Relaxed surfaces of HfPb2O6 (P42/mnm)

Miller indices refer to the conventional cell with roughly a = 4.9 Å, c = 9.9 Å. A slab's termination, or an adsorbate's site, needn't be the most stable one. Unless it was free, the lattice is the bulk crystal's, which may come from another functional.

A (110) slab (6 Hf, 36 O and 12 Pb atoms), relaxed in r2SCAN+rVV10:
54
Lattice="6.8998 0 0 0 9.9486 0 0 0 24.6543" pbc="T T F"
O 0 0 7.434
O 0 3.377 7.559
O 0 6.572 7.559
O 2.126 4.974 8.61
O 4.774 4.974 8.61
Pb 0 1.648 8.707
O 2.194 1.604 8.663
O 4.705 1.604 8.663
Hf 0 4.974 8.699
Pb 0 8.301 8.707
O 2.194 8.344 8.663
O 4.705 8.344 8.663
Pb 3.45 3.313 8.874
Pb 3.45 6.635 8.874
Hf 3.45 0 8.991
O 0 0 10.238
O 0 3.351 10.212
O 0 6.598 10.212
O 3.45 0 10.919
O 3.45 3.386 10.977
O 3.45 6.563 10.977
Hf 0 0 12.327
O 1.369 1.569 12.327
O 5.531 1.569 12.327
Pb 3.45 1.689 12.327
Pb 0 3.335 12.327
O 1.419 4.974 12.327
Hf 3.45 4.974 12.327
O 5.48 4.974 12.327
Pb 0 6.614 12.327
Pb 3.45 8.259 12.327
O 1.369 8.38 12.327
O 5.531 8.38 12.327
O 3.45 0 13.735
O 3.45 3.386 13.678
O 3.45 6.563 13.678
O 0 0 14.417
O 0 3.351 14.443
O 0 6.598 14.443
Hf 3.45 0 15.663
Pb 3.45 3.313 15.78
Pb 3.45 6.635 15.78
Pb 0 1.648 15.947
Pb 0 8.301 15.947
O 2.194 1.604 15.991
O 4.705 1.604 15.991
Hf 0 4.974 15.956
O 2.126 4.974 16.044
O 4.774 4.974 16.044
O 2.194 8.344 15.991
O 4.705 8.344 15.991
O 0 3.377 17.095
O 0 6.572 17.095
O 0 0 17.221

A (100) slab (6 Hf, 36 O and 12 Pb atoms), relaxed in r2SCAN+rVV10:
54
Lattice="4.8789 0 0 0 9.9486 0 0 0 29.145" pbc="T T F"
O 0.759 4.974 7.234
O 0.705 1.593 7.365
O 0.705 8.355 7.365
Pb 0.076 3.322 8.333
Pb 0.076 6.627 8.333
Hf 0.157 0 8.416
O 3.791 1.608 9.202
O 3.774 4.974 9.221
O 3.791 8.34 9.202
O 1.419 0 9.909
O 1.454 3.386 9.971
O 1.454 6.563 9.971
Hf 2.463 4.974 10.838
Pb 2.501 1.673 10.862
Pb 2.501 8.276 10.862
O 3.501 0 11.813
O 3.471 3.4 11.766
O 3.471 6.548 11.766
O 1.02 1.604 12.402
O 1.08 4.974 12.397
O 1.02 8.344 12.402
Hf 0.054 0 13.325
Pb 0.053 3.329 13.335
Pb 0.053 6.619 13.335
O 3.974 1.606 14.245
O 3.974 8.342 14.245
O 3.932 4.974 14.326
O 1.493 0 14.819
O 1.535 3.368 14.9
O 1.535 6.58 14.9
Pb 2.493 1.645 15.81
Hf 2.493 4.974 15.82
Pb 2.493 8.304 15.81
O 3.52 0 16.748
O 3.46 3.37 16.743
O 3.46 6.579 16.743
O 1.062 4.974 17.332
O 1.031 1.574 17.379
O 1.031 8.375 17.379
Hf 0.023 0 18.307
Pb 0.062 3.302 18.283
Pb 0.062 6.647 18.283
O 3.894 1.589 19.174
O 3.859 4.974 19.236
O 3.894 8.36 19.174
O 1.334 0 19.924
O 1.352 3.366 19.943
O 1.352 6.582 19.943
Hf 2.597 4.974 20.729
Pb 2.515 1.652 20.812
Pb 2.515 8.296 20.812
O 3.145 3.381 21.78
O 3.145 6.568 21.78
O 3.199 0 21.911

A (103) slab (8 Hf, 48 O and 16 Pb atoms), relaxed in r2SCAN+rVV10:
72
Lattice="4.8789 0 0 0 17.6977 0 0 0 26.9482" pbc="T T F"
O 4.519 2.427 7.784
O 2.799 11.275 7.784
O 3.55 1.339 7.87
O 3.768 10.188 7.87
O 4.352 0.101 8.024
O 2.966 8.95 8.024
Pb 4.79 7.292 9.196
Pb 2.528 16.14 9.196
Pb 2.542 4.394 9.263
Pb 4.776 13.243 9.263
Hf 0.041 1.428 9.553
Hf 2.399 10.277 9.553
O 1.557 0.275 10.058
O 0.882 9.124 10.058
O 1.015 3.116 10.166
O 1.536 6.168 10.24
O 1.424 11.965 10.166
O 0.904 15.016 10.24
O 3.786 1.81 11.147
O 3.73 7.747 11.128
O 3.533 10.659 11.147
O 3.588 16.596 11.128
O 3.553 4.776 11.251
O 3.765 13.624 11.251
Hf 2.452 6.35 12.013
Hf 4.866 15.199 12.013
Pb 2.443 0.414 12.101
Pb 0.057 3.442 12.123
Pb 4.875 9.263 12.101
Pb 2.383 12.29 12.123
O 1.464 7.977 12.921
O 0.975 16.826 12.921
O 1.394 2.081 13.049
O 1.086 5.121 12.976
O 1.045 10.93 13.049
O 1.353 13.97 12.976
O 3.485 6.627 13.899
O 3.834 15.476 13.899
O 3.415 0.73 14.027
O 3.793 3.587 13.972
O 3.904 9.579 14.027
O 3.525 12.435 13.972
Pb 4.822 5.266 14.825
Pb 2.436 8.294 14.847
Pb 2.496 14.115 14.825
Pb 0.004 17.142 14.847
Hf 2.426 2.358 14.935
Hf 0.013 11.206 14.935
O 1.326 3.932 15.697
O 1.114 12.781 15.697
O 1.149 0.961 15.821
O 1.093 6.898 15.801
O 1.291 9.81 15.821
O 1.346 15.747 15.801
O 3.343 2.54 16.708
O 3.975 11.389 16.708
O 3.864 5.591 16.782
O 3.455 14.44 16.782
O 3.322 8.433 16.89
O 3.996 17.281 16.89
Hf 4.838 7.28 17.395
Hf 2.48 16.128 17.395
Pb 2.337 4.313 17.685
Pb 0.103 13.162 17.685
Pb 0.089 1.416 17.753
Pb 2.351 10.265 17.753
O 0.527 8.607 18.925
O 1.913 17.456 18.925
O 1.329 7.369 19.079
O 1.111 16.217 19.079
O 0.36 6.281 19.164
O 2.08 15.13 19.164

A (101) slab (6 Hf, 36 O and 12 Pb atoms), relaxed in r2SCAN+rVV10:
54
Lattice="4.8789 0 0 0 11.0806 0 0 0 26.8615" pbc="T T F"
O 1.721 0.035 7.365
O 3.673 2.135 7.416
O 0.719 5.576 7.365
O 3.645 7.675 7.416
Pb 4.71 3.799 7.718
Pb 2.608 9.339 7.718
Hf 2.437 1.258 8.881
O 1.399 3.044 8.928
Hf 0.002 6.798 8.881
O 1.041 8.585 8.928
O 3.744 5.055 9.164
O 3.574 10.595 9.164
O 1.095 0.586 10.337
O 1.345 6.126 10.337
O 3.469 2.302 10.422
O 3.849 7.842 10.422
Pb 2.388 4.214 10.515
Pb 0.052 9.754 10.515
Pb 4.874 1.636 11.916
O 0.944 3.585 11.902
Pb 2.444 7.176 11.916
O 1.496 9.125 11.902
O 3.417 5.273 12.106
O 3.902 10.814 12.106
O 1.484 0.948 13.325
O 0.956 6.489 13.325
Hf 0 4.636 13.431
Hf 2.439 10.176 13.431
O 3.923 2.783 13.537
O 3.395 8.324 13.537
O 1.462 3.998 14.755
O 0.977 9.539 14.755
Pb 2.435 2.096 14.946
Pb 0.005 7.636 14.946
O 3.383 0.146 14.959
O 3.935 5.687 14.959
Pb 2.491 5.058 16.347
Pb 4.827 10.598 16.347
O 1.03 1.43 16.44
O 1.41 6.97 16.44
O 3.534 3.146 16.525
O 3.784 8.686 16.525
O 1.135 4.217 17.698
O 1.305 9.757 17.698
O 3.838 0.687 17.933
O 3.48 6.227 17.933
Hf 4.876 2.474 17.98
Hf 2.442 8.014 17.98
Pb 0.169 5.473 19.143
Pb 2.271 11.014 19.143
O 1.234 1.597 19.446
O 1.206 7.137 19.446
O 4.16 3.696 19.496
O 3.158 9.237 19.496

A (110) slab (10 Hf, 60 O and 20 Pb atoms), relaxed in r2SCAN+rVV10 with the first 24 atoms held:
90
Lattice="6.8998 0 0 0 9.9486 0 0 0 31.5541" pbc="T T F"
O 3.45 0 13.704
O 3.45 3.361 13.65
O 3.45 6.588 13.65
O 0 0 14.4
O 0 3.361 14.454
O 0 6.588 14.454
Hf 3.45 0 15.777
O 2.127 1.613 15.777
O 4.773 1.613 15.777
Pb 0 1.65 15.777
Pb 3.45 3.324 15.777
Hf 0 4.974 15.777
O 2.073 4.974 15.777
O 4.827 4.974 15.777
Pb 3.45 6.624 15.777
Pb 0 8.298 15.777
O 2.127 8.335 15.777
O 4.773 8.335 15.777
O 0 3.361 17.1
O 0 6.588 17.1
O 0 0 17.154
O 3.45 0 17.85
O 3.45 3.361 17.904
O 3.45 6.588 17.904
O 0 0 7.385
O 0 3.375 7.488
O 0 6.574 7.488
Pb 0 1.653 8.646
Hf 0 4.974 8.623
O 2.126 4.974 8.61
O 4.773 4.974 8.61
Pb 0 8.296 8.646
O 2.193 1.605 8.656
O 4.707 1.605 8.656
O 2.193 8.344 8.656
O 4.707 8.344 8.656
Pb 3.45 3.313 8.899
Pb 3.45 6.635 8.899
Hf 3.45 0 8.99
O 0 3.362 10.144
O 0 6.587 10.144
O 0 0 10.195
O 3.45 0 10.914
O 3.45 3.38 10.995
O 3.45 6.569 10.995
Hf 0 0 12.253
O 1.342 1.587 12.306
O 5.557 1.587 12.306
Pb 0 3.329 12.258
O 1.401 4.974 12.344
O 5.499 4.974 12.344
Pb 0 6.62 12.258
O 1.342 8.361 12.306
O 5.557 8.361 12.306
Pb 3.45 1.665 12.368
Hf 3.45 4.974 12.355
Pb 3.45 8.284 12.368
O 1.342 1.587 19.248
O 5.557 1.587 19.248
Pb 3.45 1.665 19.186
O 1.401 4.974 19.21
Hf 3.45 4.974 19.199
O 5.499 4.974 19.21
Pb 3.45 8.284 19.186
O 1.342 8.361 19.248
O 5.557 8.361 19.248
Hf 0 0 19.301
Pb 0 3.329 19.296
Pb 0 6.62 19.296
O 3.45 0 20.64
O 3.45 3.38 20.559
O 3.45 6.569 20.559
O 0 0 21.359
O 0 3.362 21.41
O 0 6.587 21.41
Hf 3.45 0 22.564
Pb 3.45 3.313 22.655
Pb 3.45 6.635 22.655
O 2.193 1.605 22.898
O 4.707 1.605 22.898
Pb 0 1.653 22.908
Hf 0 4.974 22.931
O 2.126 4.974 22.944
O 4.773 4.974 22.944
Pb 0 8.296 22.908
O 2.193 8.344 22.898
O 4.707 8.344 22.898
O 0 3.375 24.066
O 0 6.574 24.066
O 0 0 24.169
